Relaxed structures: Pm-3m NbO(100) on P63/mmc V2AlC(0001)

5 cells of NbO(100) on 12 of V2AlC(0001), with [011] along [11-20]; the film is strained by +0.6% and −3.2% in the plane and +0.6% along its normal. The learned potential PET-MAD placed the film on the substrate, for up to three pairs of terminations. DFT then relaxed up to 6 Å on each side of the interface, with the rest of the substrate held and the rest of the film rigid, and the same atoms of each slab alone.

The interface (24 Al, 24 C, 45 Nb, 45 O and 48 V atoms), relaxed in r2SCAN+rVV10:
186
Lattice="5.7595 0 0 -2.8797 14.9635 0 0 0 38.4" pbc="T T F"
Al 0.002 1.667 7.168
Al 2.881 1.667 7.168
Al 1.441 4.161 7.168
Al 4.321 4.161 7.168
Al 0.001 6.655 7.168
Al 2.881 6.655 7.168
Al -1.438 9.149 7.168
Al 1.441 9.149 7.168
Al 0.001 11.643 7.168
Al 2.881 11.643 7.168
Al -1.438 14.136 7.168
Al 1.441 14.136 7.168
V 1.441 0.833 9.372
V 4.32 0.833 9.372
V 0.001 3.327 9.372
V 2.881 3.327 9.372
V 1.441 5.821 9.372
V 4.32 5.821 9.372
V 0.001 8.315 9.372
V 2.881 8.315 9.372
V -1.439 10.809 9.372
V 1.441 10.809 9.372
V 0.001 13.303 9.372
V 2.88 13.303 9.372
C 0 0.004 10.496
C 2.88 0.004 10.496
C 1.44 2.497 10.496
C 4.32 2.497 10.496
C 0 4.991 10.496
C 2.88 4.991 10.496
C -1.44 7.485 10.496
C 1.44 7.485 10.496
C 0 9.979 10.496
C 2.88 9.979 10.496
C -1.44 12.473 10.496
C 1.44 12.473 10.496
V 0 1.665 11.628
V 2.88 1.665 11.628
V 1.44 4.159 11.628
V 4.32 4.159 11.628
V 0 6.653 11.628
V 2.88 6.653 11.628
V -1.44 9.147 11.628
V 1.44 9.147 11.628
V 0 11.641 11.628
V 2.88 11.641 11.628
V -1.44 14.135 11.628
V 1.44 14.135 11.628
Al 1.44 0.831 13.776
Al 4.32 0.831 13.776
Al 0 3.325 13.776
Al 2.88 3.325 13.776
Al 1.44 5.819 13.776
Al 4.32 5.819 13.776
Al 0 8.313 13.776
Al 2.88 8.313 13.776
Al -1.44 10.807 13.776
Al 1.44 10.807 13.776
Al 0 13.301 13.776
Al 2.88 13.301 13.776
V 1.431 4.138 15.942
V 4.329 4.127 15.934
V -0.013 6.647 15.865
V 2.868 6.643 15.867
V -1.463 9.149 15.877
V 1.41 9.152 15.864
V 0.003 11.651 15.926
V 2.892 11.668 15.935
V 0.023 1.675 15.985
V 2.891 1.667 15.973
V -1.43 14.133 15.988
V 1.463 14.137 15.988
C 1.432 7.507 16.95
C -0.01 4.998 17.03
C 2.848 4.99 17
C 4.292 7.482 16.966
C -0.028 9.938 17.005
C 2.847 9.983 16.978
C 2.883 0.002 17.121
C 1.469 2.511 17.113
C 4.37 2.504 17.116
C -1.411 12.453 17.1
C 1.481 12.471 17.092
C -2.864 14.935 17.131
V 4.277 5.837 18.079
V 1.425 5.905 18.107
V -0.042 8.236 18.123
V 2.842 8.364 18.109
V -1.453 10.726 18.147
V 1.394 10.778 18.111
V 1.415 0.832 18.243
V 4.341 0.829 18.224
V 2.945 3.362 18.22
V 0.059 13.278 18.25
V 0.083 3.401 18.328
V 2.963 13.221 18.339
Nb -0.625 5.608 20.413
O 0.446 3.78 20.494
Nb 2.228 5.165 20.471
Nb 1.707 8.082 20.482
Nb -1.173 8.565 20.475
Nb 2.263 11.032 20.454
Nb -0.621 11.481 20.47
O -2.428 12.828 20.517
Nb 4.724 2.245 20.593
Nb 1.941 2.262 20.573
Nb 1.759 14.288 20.593
Nb -1.001 14.379 20.578
O 3.419 6.832 20.942
O 0.542 9.799 20.951
O 3.299 0.814 21.198
Nb 0.458 0.816 22.789
O 1.881 2.361 22.795
O 4.827 2.35 22.791
Nb 3.384 3.841 22.791
O -0.924 5.294 22.799
O 1.927 5.301 22.783
Nb 0.492 6.805 22.794
O -0.939 8.312 22.804
O 1.938 8.289 22.801
Nb 3.376 9.793 22.798
O -0.956 11.303 22.794
O 1.956 11.306 22.807
Nb 0.498 12.757 22.794
O -1.006 14.235 22.802
O 1.942 14.252 22.798
O 3.367 0.819 24.854
Nb 1.934 2.321 24.872
Nb 4.809 2.316 24.873
O 0.492 3.812 24.895
Nb -0.938 5.317 24.878
Nb 1.939 5.3 24.872
O 3.369 6.802 24.887
Nb -0.956 8.301 24.873
Nb 1.92 8.297 24.87
O 0.488 9.799 24.889
Nb -0.943 11.301 24.882
Nb 1.945 11.28 24.881
O -2.39 12.788 24.898
Nb -0.952 14.283 24.874
Nb 1.924 14.281 24.878
Nb 0.492 0.818 26.927
Nb 3.372 3.81 26.927
Nb 0.492 6.803 26.927
Nb 3.372 9.796 26.927
Nb 0.492 12.788 26.927
O 1.929 2.317 26.997
O 4.811 2.316 26.997
O -0.95 5.309 26.997
O 1.932 5.309 26.997
O -0.948 8.301 26.997
O 1.929 8.302 26.997
O -0.95 11.295 26.997
O 1.931 11.294 26.997
O -0.948 14.287 26.997
O 1.929 14.287 26.997
O 3.371 0.817 29.015
O 0.491 3.809 29.015
O 3.371 6.802 29.015
O 0.491 9.795 29.015
O -2.388 12.788 29.015
Nb 1.928 2.315 29.2
Nb 4.816 2.309 29.199
Nb -0.952 5.307 29.2
Nb 1.936 5.302 29.199
Nb -0.943 8.295 29.199
Nb 1.928 8.3 29.2
Nb -0.952 11.293 29.2
Nb 1.936 11.288 29.199
Nb -0.943 14.28 29.199
Nb 1.928 14.285 29.2
Nb 0.494 0.825 31.104
Nb 3.374 3.817 31.104
Nb 0.494 6.81 31.104
Nb 3.374 9.803 31.104
Nb 0.494 12.795 31.104
O 1.93 2.317 31.235
O 4.812 2.317 31.233
O -0.95 5.31 31.235
O 1.932 5.31 31.233
O -0.947 8.303 31.233
O 1.93 8.303 31.235
O -0.95 11.296 31.235
O 1.932 11.295 31.233
O -0.947 14.288 31.233
O 1.93 14.288 31.235

The strained slab of Pm-3m NbO(100) alone (45 Nb and 45 O atoms), relaxed in r2SCAN+rVV10:
90
Lattice="5.7595 0 0 -2.8797 14.9635 0 0 0 25.6" pbc="T T F"
O 3.358 0.831 6.987
O 3.359 6.771 6.999
O 0.48 9.774 7.446
O 0.476 3.8 7.465
O -2.404 12.786 7.455
Nb -1.012 8.213 7.84
Nb 1.972 8.212 7.842
Nb -0.907 14.362 7.839
Nb 1.862 14.36 7.842
Nb 1.965 2.247 7.861
Nb 4.751 2.248 7.859
Nb -1.004 5.35 7.863
Nb 1.959 5.352 7.859
Nb -0.963 11.279 7.892
Nb 1.918 11.282 7.894
Nb 0.478 0.809 9.783
Nb 3.357 3.8 9.827
Nb 0.479 6.79 9.783
Nb 3.358 9.755 9.803
Nb 0.478 12.805 9.811
O 1.876 2.354 9.946
O 4.839 2.353 9.945
O -0.922 5.249 9.946
O 1.877 5.248 9.945
O -0.913 8.334 9.939
O 1.871 8.334 9.94
O -0.963 11.281 9.926
O 1.919 11.28 9.927
O -1.008 14.227 9.936
O 1.964 14.229 9.938
O 3.359 0.804 11.958
O 0.479 3.8 12.028
O 3.359 6.795 11.959
Nb -0.96 8.293 12.05
O 0.479 9.79 12.004
O -2.401 12.774 12.003
Nb -0.963 14.271 12.049
Nb 1.92 2.306 12.057
Nb 4.798 2.309 12.052
Nb -0.962 5.293 12.058
Nb 1.916 5.296 12.052
Nb 1.916 8.29 12.055
Nb -0.96 11.282 12.066
Nb 1.916 11.285 12.062
Nb 1.918 14.269 12.054
Nb 0.479 0.807 14.09
Nb 3.359 3.8 14.09
Nb 0.479 6.792 14.09
Nb 3.359 9.785 14.09
Nb 0.479 12.778 14.09
O 1.916 2.306 14.16
O 4.798 2.305 14.159
O -0.964 5.298 14.16
O 1.918 5.298 14.159
O -0.962 8.291 14.159
O 1.916 8.291 14.16
O -0.964 11.284 14.16
O 1.918 11.283 14.159
O -0.961 14.276 14.159
O 1.916 14.277 14.16
O 3.358 0.806 16.177
O 0.478 3.799 16.177
O 3.358 6.792 16.177
O 0.478 9.784 16.177
O -2.402 12.777 16.177
Nb 1.915 2.304 16.363
Nb 4.803 2.299 16.361
Nb -0.965 5.297 16.363
Nb 1.923 5.292 16.361
Nb -0.957 8.284 16.361
Nb 1.915 8.289 16.363
Nb -0.965 11.282 16.363
Nb 1.923 11.277 16.361
Nb -0.957 14.27 16.361
Nb 1.915 14.275 16.363
Nb 0.481 0.814 18.267
Nb 3.36 3.807 18.267
Nb 0.481 6.799 18.267
Nb 3.36 9.792 18.267
Nb 0.481 12.785 18.267
O 1.916 2.307 18.397
O 4.799 2.307 18.396
O -0.963 5.3 18.397
O 1.919 5.299 18.396
O -0.961 8.292 18.396
O 1.916 8.292 18.397
O -0.963 11.285 18.397
O 1.919 11.285 18.396
O -0.961 14.277 18.396
O 1.916 14.278 18.397
